Relaxed structures: Pnma SrZrO3(101) on F-43m BN(100)

1 cell of SrZrO3(101) on 10 of BN(100), with [10-1] along [02-1]; the film is strained by −1.6% and −1.6% in the plane and +1.3% along its normal. The learned potential PET-MAD placed the film on the substrate, for up to three pairs of terminations. DFT then relaxed up to 6 Å on each side of the interface, with the rest of the substrate held and the rest of the film rigid, and the same atoms of each slab alone.

The interface (80 B, 80 N, 60 O, 20 Sr and 20 Zr atoms), relaxed in r2SCAN+rVV10:
260
Lattice="-2.5531 7.6592 0 -7.6592 -2.5531 0 0 0 48" pbc="T T F"
B -5.109 0.002 7.121
B -0.003 0.002 7.121
B -7.662 2.555 7.121
B -2.556 2.555 7.121
B -5.109 5.108 7.121
N -7.661 -1.284 7.505
N -5.107 -1.267 7.502
N -7.66 1.286 7.502
N -5.107 1.27 7.505
N -2.554 1.286 7.502
N -7.661 3.823 7.505
N -5.107 3.839 7.502
N -2.554 3.823 7.505
N -5.107 6.376 7.505
N -2.554 6.392 7.502
B -6.383 -1.276 8.409
B -3.828 -1.276 8.409
B -6.382 1.277 8.409
B -3.83 1.277 8.409
B -1.276 1.277 8.409
B -8.935 3.831 8.409
B -6.383 3.83 8.409
B -3.828 3.83 8.409
B -1.277 3.83 8.409
B -3.83 6.383 8.409
N -6.395 0 9.316
N -3.817 0 9.316
N -1.289 0 9.316
N -8.948 2.553 9.316
N -6.37 2.553 9.316
N -3.842 2.553 9.316
N -1.264 2.553 9.316
N -8.923 5.106 9.316
N -6.395 5.106 9.316
N -3.817 5.106 9.316
B -7.658 0.001 10.223
B -5.106 0 10.223
B -2.552 0.001 10.223
B 0 0 10.223
B -7.659 2.553 10.223
B -5.105 2.554 10.223
B -2.553 2.553 10.223
B -7.658 5.107 10.223
B -5.106 5.106 10.223
B -2.552 5.107 10.223
N -7.659 -1.276 11.113
N -5.106 -1.276 11.113
N -7.659 1.276 11.113
N -5.106 1.277 11.113
N -2.553 1.276 11.113
N -7.659 3.83 11.113
N -5.106 3.83 11.113
N -2.553 3.83 11.113
N -5.106 6.383 11.113
N -2.553 6.383 11.113
B -6.383 -1.276 12.015
B -3.83 -1.276 12.015
B -6.383 1.276 12.015
B -3.83 1.276 12.015
B -1.276 1.277 12.015
B -8.936 3.83 12.015
B -6.383 3.83 12.015
B -3.83 3.83 12.015
B -1.276 3.83 12.015
B -3.83 6.383 12.015
N -6.383 0 12.918
N -3.83 0 12.918
N -1.276 0 12.918
N -8.936 2.553 12.918
N -6.383 2.553 12.918
N -3.83 2.553 12.918
N -1.276 2.553 12.918
N -8.936 5.106 12.918
N -6.383 5.106 12.918
N -3.83 5.106 12.918
B -7.659 0 13.821
B -5.106 0 13.821
B -2.553 0 13.821
B 0 0 13.821
B -7.659 2.553 13.821
B -5.106 2.553 13.821
B -2.553 2.553 13.821
B -7.659 5.106 13.821
B -5.106 5.106 13.821
B -2.553 5.106 13.821
N -7.659 -1.276 14.723
N -5.106 -1.276 14.723
N -7.659 1.276 14.723
N -5.106 1.277 14.723
N -2.553 1.276 14.723
N -7.659 3.83 14.723
N -5.106 3.83 14.723
N -2.553 3.83 14.723
N -5.106 6.383 14.723
N -2.553 6.383 14.723
B -6.383 -1.276 15.626
B -3.83 -1.276 15.626
B -6.383 1.276 15.626
B -3.83 1.276 15.626
B -1.276 1.277 15.626
B -8.936 3.83 15.626
B -6.383 3.83 15.626
B -3.83 3.83 15.626
B -1.276 3.83 15.626
B -3.83 6.383 15.626
N -6.383 0 16.529
N -3.83 0 16.529
N -1.276 0 16.529
N -8.936 2.553 16.529
N -6.383 2.553 16.529
N -3.83 2.553 16.529
N -1.276 2.553 16.529
N -8.936 5.106 16.529
N -6.383 5.106 16.529
N -3.83 5.106 16.529
B -7.656 0 17.434
B -5.101 -0.004 17.421
B -0.01 -0.003 17.434
B -7.661 2.554 17.421
B -5.099 2.56 17.416
B -2.543 2.553 17.434
B -7.664 5.101 17.43
B -5.111 5.114 17.433
B -2.563 5.108 17.433
B -2.548 -0.001 17.451
N -7.65 -1.283 18.348
N -5.11 -1.282 18.33
N -7.639 1.287 18.319
N -5.076 1.272 18.294
N -7.68 3.817 18.319
N -2.547 3.808 18.333
N -5.112 3.856 18.32
N -2.596 6.392 18.329
N -2.52 1.292 18.363
N -5.128 6.372 18.364
B -6.373 -1.288 19.246
B -8.898 1.31 19.236
B -6.322 1.327 19.185
B -3.819 1.32 19.215
B -9 3.788 19.212
B -6.415 3.803 19.223
B -3.834 3.828 19.228
B -3.87 -1.286 19.262
B -1.215 1.289 19.293
B -3.866 6.363 19.29
N -6.285 0.015 20.108
N -3.805 0.001 20.138
N -3.841 2.544 20.139
N -9.021 2.554 20.085
N -6.314 2.55 20.073
N -8.998 5.089 20.126
N -1.318 -0.03 20.241
N -1.105 2.576 20.202
N -6.52 5.094 20.179
N -3.845 5.094 20.206
B -5.1 2.853 20.742
B -2.584 0.217 20.828
B -7.464 0.305 20.788
B -7.804 4.81 20.802
B -2.56 4.78 20.779
Zr -5.035 0.693 21.889
O -7.316 0.833 22.091
O -2.819 0.886 22.054
O -5.145 3.158 22.122
O -7.889 4.248 22.067
O -2.426 4.389 22.125
Zr -2.443 6.914 22.085
Zr -5.78 5.143 22.224
Zr -1.625 2.514 22.343
O -4.609 -0.966 22.683
O -7.902 -1.575 22.821
O -4.244 6.162 22.854
Sr -7.441 2.536 24.016
O -4.851 1.44 24.195
O -1.679 2.791 24.319
O -9.591 3.824 24.271
O -6.236 4.704 24.295
Sr -2.491 0.085 24.445
Sr -3.792 3.957 24.372
Sr -6.133 -1.414 24.534
O -6.861 0.487 25.945
O -4.082 -0.549 26.147
O -0.774 0.597 26.112
O -4.223 5.509 26.172
Zr -5.006 1.293 26.31
Zr -2.365 6.411 26.333
Zr -1.136 2.603 26.406
Zr -6.244 5.09 26.403
O -8.26 4.863 26.641
O -9.178 2.04 26.714
O -3.145 2.183 26.731
O -5.86 3.111 26.704
Sr -2.451 0.104 28.283
Sr -3.741 3.979 28.338
O -8.435 -0.177 28.436
O -5.151 0.913 28.435
O -6.066 5.475 28.436
O -2.782 6.564 28.437
Sr -7.474 2.41 28.532
Sr -6.211 -1.375 28.588
O -8.073 4.204 30.142
O -5.263 3.293 30.211
O -2.118 4.341 30.216
O -2.917 1.504 30.305
Zr -4.965 1.264 30.513
Zr -1.136 2.541 30.513
Zr -6.241 5.094 30.513
Zr -2.412 6.371 30.513
O -7.014 1.024 30.723
O -7.816 -1.814 30.814
O -4.67 -0.766 30.814
O -4.411 5.984 30.886
Sr -3.718 3.905 32.438
Sr -2.454 0.12 32.494
O -4.779 1.616 32.591
O -1.495 2.705 32.593
O -9.702 3.624 32.591
O -6.418 4.714 32.591
Sr -6.188 -1.449 32.687
Sr -7.478 2.425 32.743
O -6.787 0.346 34.298
O -3.977 -0.565 34.367
O -0.832 0.483 34.372
O -4.184 5.304 34.461
Zr -4.955 1.236 34.669
Zr -1.126 2.512 34.668
Zr -6.232 5.065 34.669
Zr -2.403 6.342 34.668
O -8.28 4.824 34.879
O -9.083 1.986 34.97
O -3.125 2.125 35.042
O -5.937 3.035 34.969
Sr -2.427 0.036 36.584
Sr -3.72 3.915 36.637
O -8.429 -0.209 36.728
O -5.138 0.886 36.728
O -6.04 5.382 36.742
O -2.746 6.478 36.743
Sr -7.459 2.365 36.807
Sr -6.199 -1.417 36.877
O -8.018 4.039 38.549
O -2.875 1.373 38.619
O -5.156 3.27 38.617
O -2.191 4.259 38.62
Zr -4.956 1.209 38.847
Zr -1.111 2.492 38.847
Zr -6.207 5.053 38.862
Zr -2.415 6.316 38.862
O -7.698 -1.836 39.033
O -4.752 -0.855 39.033
O -7.022 1.05 38.985
O -4.43 6.039 39.228
Sr -3.678 3.781 40.684
Sr -2.482 0.208 40.751
Sr -7.519 2.55 40.814
Sr -6.133 -1.615 40.853
O -4.707 1.429 40.878
O -1.444 2.516 40.879
O -9.697 3.688 40.902
O -6.463 4.764 40.901

The strained slab of Pnma SrZrO3(101) alone (60 O, 20 Sr and 20 Zr atoms), relaxed in r2SCAN+rVV10:
100
Lattice="-2.5531 7.6592 0 -7.6592 -2.5531 0 0 0 33.6" pbc="T T F"
O -8.148 4.458 7.223
O -2.962 1.667 7.497
O -5.427 3.248 7.494
O -1.939 4.41 7.497
Zr -6.297 5.06 7.744
Zr -2.331 6.382 7.744
Zr -4.942 1.313 7.787
Zr -1.166 2.572 7.787
O -4.362 5.866 7.935
O -6.905 0.729 8.026
O -4.434 -0.679 8.058
O -0.378 0.673 8.059
Sr -2.424 0.05 9.528
Sr -3.718 3.934 9.499
Sr -6.212 -1.348 9.698
O -9.66 3.673 9.722
O -6.466 4.736 9.722
O -4.779 1.659 9.751
Sr -7.463 2.402 9.843
O -1.504 2.749 9.751
O -6.785 0.368 11.423
O -3.953 -0.529 11.516
O -0.854 0.504 11.52
O -4.184 5.33 11.56
Zr -4.949 1.255 11.821
Zr -1.127 2.529 11.821
Zr -6.242 5.101 11.812
Zr -2.399 6.382 11.812
O -8.287 4.875 12.026
O -9.074 2.021 12.1
O -5.946 3.064 12.101
O -3.127 2.159 12.174
Sr -2.434 0.08 13.725
Sr -3.723 3.955 13.781
O -8.418 -0.201 13.879
O -5.133 0.889 13.878
O -6.048 5.45 13.879
O -2.764 6.54 13.88
Sr -6.194 -1.4 14.031
Sr -7.457 2.386 13.975
O -8.056 4.18 15.585
O -2.9 1.48 15.748
O -5.246 3.269 15.654
O -2.101 4.317 15.659
Zr -4.948 1.24 15.956
Zr -1.119 2.517 15.955
Zr -6.224 5.07 15.956
Zr -2.395 6.347 15.956
O -6.996 1 16.166
O -7.799 -1.838 16.257
O -4.653 -0.79 16.257
O -4.394 5.959 16.329
Sr -2.437 0.096 17.937
Sr -3.701 3.881 17.881
O -4.762 1.592 18.034
O -1.478 2.681 18.035
O -9.684 3.6 18.034
O -6.4 4.69 18.034
Sr -6.171 -1.473 18.13
Sr -7.46 2.401 18.186
O -6.769 0.322 19.74
O -3.959 -0.589 19.809
O -0.815 0.458 19.815
O -4.167 5.28 19.904
Zr -4.938 1.212 20.112
Zr -1.109 2.488 20.111
Zr -6.215 5.041 20.112
Zr -2.385 6.318 20.111
O -8.263 4.8 20.322
O -9.065 1.962 20.412
O -5.92 3.011 20.412
O -3.108 2.101 20.485
Sr -2.41 0.012 22.027
Sr -3.703 3.891 22.079
O -8.412 -0.233 22.171
O -5.121 0.862 22.17
Sr -7.442 2.34 22.25
O -6.022 5.358 22.185
O -2.729 6.454 22.186
Sr -6.182 -1.442 22.32
O -8.001 4.015 23.992
O -2.858 1.349 24.062
O -5.138 3.246 24.059
O -2.173 4.234 24.062
Zr -4.939 1.185 24.29
Zr -1.093 2.468 24.29
Zr -6.19 5.029 24.304
Zr -2.398 6.291 24.305
O -7.005 1.026 24.428
O -7.681 -1.86 24.476
O -4.735 -0.879 24.475
O -4.413 6.015 24.671
Sr -3.661 3.757 26.127
Sr -2.465 0.184 26.194
Sr -6.115 -1.64 26.295
O -4.69 1.405 26.321
Sr -7.502 2.526 26.257
O -1.427 2.492 26.322
O -9.68 3.664 26.344
O -6.446 4.74 26.344

The strained slab of Pnma SrZrO3(101) alone (60 O, 20 Sr and 20 Zr atoms), relaxed in r2SCAN+rVV10:
100
Lattice="-2.5531 7.6592 0 -7.6592 -2.5531 0 0 0 33.6" pbc="T T F"
O -7.972 -0.803 7.25
O -4.743 0.275 7.25
Sr -6.919 1.419 7.339
O -5.334 3.998 7.275
O -2.07 5.084 7.275
Sr -8.304 5.581 7.298
Sr -4.288 6.307 7.41
Sr -3.1 2.73 7.477
O -2.35 0.479 8.923
O -9.69 4.816 9.115
O -6.739 5.8 9.117
O -7.416 2.915 9.166
Zr -4.364 0.2 9.289
Zr -0.57 1.464 9.289
Zr -5.669 4.026 9.306
Zr -1.82 5.308 9.307
O -4.591 2.256 9.531
O -1.622 3.246 9.53
O -3.9 5.133 9.538
O -6.42 -0.077 9.597
Sr -6.976 1.6 11.345
Sr -8.24 5.387 11.271
O -4.033 0.039 11.402
O -0.738 1.136 11.402
O -9.298 3.08 11.414
O -6.01 4.175 11.414
Sr -3.058 2.609 11.513
Sr -4.35 6.484 11.568
O -3.655 4.397 13.111
O -8.504 0.933 13.18
O -5.36 1.981 13.185
O -6.159 -0.857 13.275
Zr -4.377 0.181 13.482
Zr -0.547 1.457 13.482
Zr -5.654 4.01 13.482
Zr -1.824 5.287 13.482
O -2.596 1.216 13.692
O -5.951 6.038 13.783
O -2.805 7.086 13.783
O -7.653 3.623 13.856
Sr -6.959 1.545 15.407
Sr -8.249 5.419 15.463
O -8.021 -0.744 15.561
O -4.737 0.345 15.562
O -5.284 3.817 15.56
O -2 4.907 15.56
Sr -3.06 2.618 15.713
Sr -4.323 6.403 15.656
O -2.369 0.538 17.267
O -9.771 4.734 17.336
O -6.627 5.782 17.341
O -7.426 2.944 17.43
Zr -4.367 0.152 17.638
Zr -0.537 1.429 17.638
Zr -5.644 3.982 17.637
Zr -1.814 5.258 17.638
O -3.863 5.017 17.848
O -4.665 2.179 17.939
O -1.519 3.227 17.939
O -6.367 -0.235 18.011
Sr -6.963 1.561 19.619
Sr -8.226 5.345 19.563
O -3.998 -0.042 19.716
O -0.714 1.048 19.715
O -9.288 3.056 19.716
O -6.004 4.146 19.717
Sr -3.037 2.545 19.812
Sr -4.327 6.419 19.868
O -3.636 4.339 21.422
O -8.485 0.875 21.491
O -5.34 1.923 21.496
O -6.14 -0.915 21.585
Zr -4.361 0.117 21.783
Zr -0.521 1.395 21.784
Zr -5.635 3.967 21.775
Zr -1.813 5.241 21.776
O -2.58 1.172 22.028
O -5.91 5.993 22.078
O -2.811 7.026 22.077
O -7.636 3.575 22.173
Sr -6.954 1.534 23.749
O -5.269 3.744 23.841
O -1.969 4.844 23.841
O -7.965 -0.794 23.869
O -4.748 0.278 23.87
Sr -8.204 5.286 23.895
Sr -3.043 2.565 24.081
Sr -4.338 6.449 24.062
O -9.962 4.631 25.549
O -6.408 5.816 25.547
O -7.504 3.183 25.597
O -2.392 0.612 25.658
Zr -8.127 -1.112 25.85
Zr -4.428 0.121 25.849
Zr -5.589 3.922 25.812
Zr -1.821 5.178 25.813
O -4.78 2.102 26.1
O -1.377 3.237 26.1
O -3.809 4.865 26.083
O -6.289 -0.46 26.349
